Relaxed structures: Pm-3m RuAl(100) on Pa-3 PtP2(100)

4 cells of RuAl(100) on 1 of PtP2(100), with [001] along [010]; the film is strained by −4.1% and −4.1% in the plane and +4.5% along its normal. The learned potential PET-MAD placed the film on the substrate, for up to three pairs of terminations. DFT then relaxed up to 6 Å on each side of the interface, with the rest of the substrate held and the rest of the film rigid, and the same atoms of each slab alone.

The interface (16 Al, 32 P, 16 Pt and 16 Ru atoms), relaxed in r2SCAN+rVV10:
80
Lattice="5.7128 0 0 0 5.7128 0 0 0 48" pbc="T T F"
P 5.02 0.727 7.385
P 3.548 3.588 7.39
Pt 2.9 0.003 8.068
Pt 5.668 2.86 8.065
P 2.221 2.241 8.488
P 0.633 5.098 8.49
P 5.078 2.217 10.211
P 3.492 5.073 10.213
Pt 2.852 2.851 10.823
Pt 0.004 5.709 10.824
P 2.219 0.636 11.431
P 0.638 3.492 11.43
P 5.085 0.628 13.035
P 3.484 3.484 13.035
Pt 2.856 0 13.663
Pt 0 2.856 13.663
P 2.228 2.228 14.291
P 0.628 5.085 14.291
P 5.085 2.228 15.892
P 3.484 5.085 15.892
Pt 0 0 16.52
Pt 2.856 2.856 16.52
P 2.228 0.628 17.147
P 0.628 3.484 17.147
P 5.085 0.628 18.748
P 3.484 3.484 18.748
Pt 2.856 0 19.376
Pt 0 2.856 19.376
P 2.228 2.228 20.004
P 0.628 5.085 20.004
P 5.085 2.228 21.604
P 3.484 5.085 21.604
Pt 0 0 22.232
Pt 2.856 2.856 22.232
P 2.228 0.628 22.86
P 0.628 3.484 22.86
P 5.106 0.615 24.463
P 3.465 3.47 24.462
Pt 2.86 0.003 25.073
Pt 5.712 2.86 25.073
P 2.208 2.221 25.783
P 0.65 5.078 25.783
P 5.014 2.137 27.194
P 3.557 4.994 27.193
Pt 5.644 0.043 27.953
Pt 2.927 2.899 27.953
P 2.762 0.195 28.912
P 0.097 3.051 28.912
Ru 4.306 1.522 29.976
Ru 1.41 1.564 30
Ru 1.449 4.42 30
Ru 4.266 4.378 29.977
Al 5.71 0.116 31.583
Al 2.862 2.972 31.583
Al 2.871 0.127 31.688
Al 5.7 2.984 31.688
Ru 1.428 1.554 33.141
Ru 4.287 1.552 33.149
Ru 1.431 4.41 33.141
Ru 4.285 4.408 33.149
Al 0.004 0.123 34.687
Al 2.855 0.124 34.697
Al 0.004 2.981 34.697
Al 2.855 2.979 34.687
Ru 1.43 1.552 36.221
Ru 4.286 1.552 36.221
Ru 1.43 4.408 36.221
Ru 4.286 4.408 36.221
Al 0.002 0.123 37.742
Al 2.859 0.123 37.742
Al 0.002 2.98 37.742
Al 2.859 2.98 37.742
Ru 1.43 1.551 39.298
Ru 4.287 1.551 39.298
Ru 1.43 4.407 39.298
Ru 4.287 4.407 39.298
Al 0.003 0.126 40.687
Al 2.859 0.126 40.687
Al 0.003 2.982 40.687
Al 2.859 2.982 40.687

The slab of Pa-3 PtP2(100) alone (32 P and 16 Pt atoms), relaxed in r2SCAN+rVV10:
48
Lattice="5.7128 0 0 0 5.7128 0 0 0 34.56" pbc="T T F"
P 5.02 0.727 6.72
P 3.548 3.588 6.725
Pt 2.9 0.003 7.403
Pt 5.668 2.86 7.4
P 2.221 2.241 7.823
P 0.633 5.098 7.825
P 5.078 2.217 9.546
P 3.492 5.073 9.548
Pt 2.852 2.851 10.158
Pt 0.004 5.709 10.159
P 2.219 0.636 10.766
P 0.638 3.492 10.765
P 5.085 0.628 12.37
P 3.484 3.484 12.37
Pt 2.856 0 12.998
Pt 0 2.856 12.998
P 2.228 2.228 13.626
P 0.628 5.085 13.626
P 5.085 2.228 15.227
P 3.484 5.085 15.227
Pt 0 0 15.855
Pt 2.856 2.856 15.855
P 2.228 0.628 16.483
P 0.628 3.484 16.483
P 5.085 0.628 18.083
P 3.484 3.484 18.083
Pt 2.856 0 18.711
Pt 0 2.856 18.711
P 2.228 2.228 19.339
P 0.628 5.085 19.339
P 5.085 2.228 20.94
P 3.484 5.085 20.94
Pt 0 0 21.568
Pt 2.856 2.856 21.568
P 2.228 0.628 22.196
P 0.628 3.484 22.196
P 5.078 0.643 23.805
P 3.493 3.499 23.805
Pt 2.863 0.01 24.43
Pt 5.707 2.867 24.431
P 2.23 2.227 25.05
P 0.627 5.085 25.05
P 5.097 2.332 26.721
P 3.473 5.188 26.721
Pt 0.04 0.081 27.145
Pt 2.817 2.938 27.144
P 2.183 0.82 27.872
P 0.675 3.676 27.872

The strained slab of Pm-3m RuAl(100) alone (16 Al and 16 Ru atoms), relaxed in r2SCAN+rVV10:
32
Lattice="5.7128 0 0 0 5.7128 0 0 0 24" pbc="T T F"
Ru 4.17 1.648 6.722
Ru 1.544 1.666 6.72
Ru 1.515 4.306 6.723
Ru 4.199 4.32 6.726
Al 0.004 0.134 8.085
Al 2.855 0.121 8.244
Al 5.71 2.981 8.243
Al 2.861 2.992 8.354
Ru 1.411 1.538 9.751
Ru 4.304 1.536 9.752
Ru 1.407 4.432 9.754
Ru 4.307 4.434 9.755
Al 0.001 0.13 11.334
Al 2.856 0.128 11.312
Al 0 2.984 11.312
Al 2.857 2.985 11.29
Ru 1.429 1.557 12.829
Ru 4.285 1.557 12.829
Ru 1.429 4.413 12.829
Ru 4.285 4.413 12.829
Al 0.001 0.129 14.35
Al 2.858 0.129 14.35
Al 0.001 2.985 14.35
Al 2.858 2.985 14.35
Ru 1.43 1.556 15.907
Ru 4.286 1.556 15.907
Ru 1.43 4.413 15.907
Ru 4.286 4.413 15.907
Al 0.002 0.131 17.295
Al 2.858 0.131 17.295
Al 0.002 2.988 17.295
Al 2.858 2.988 17.295
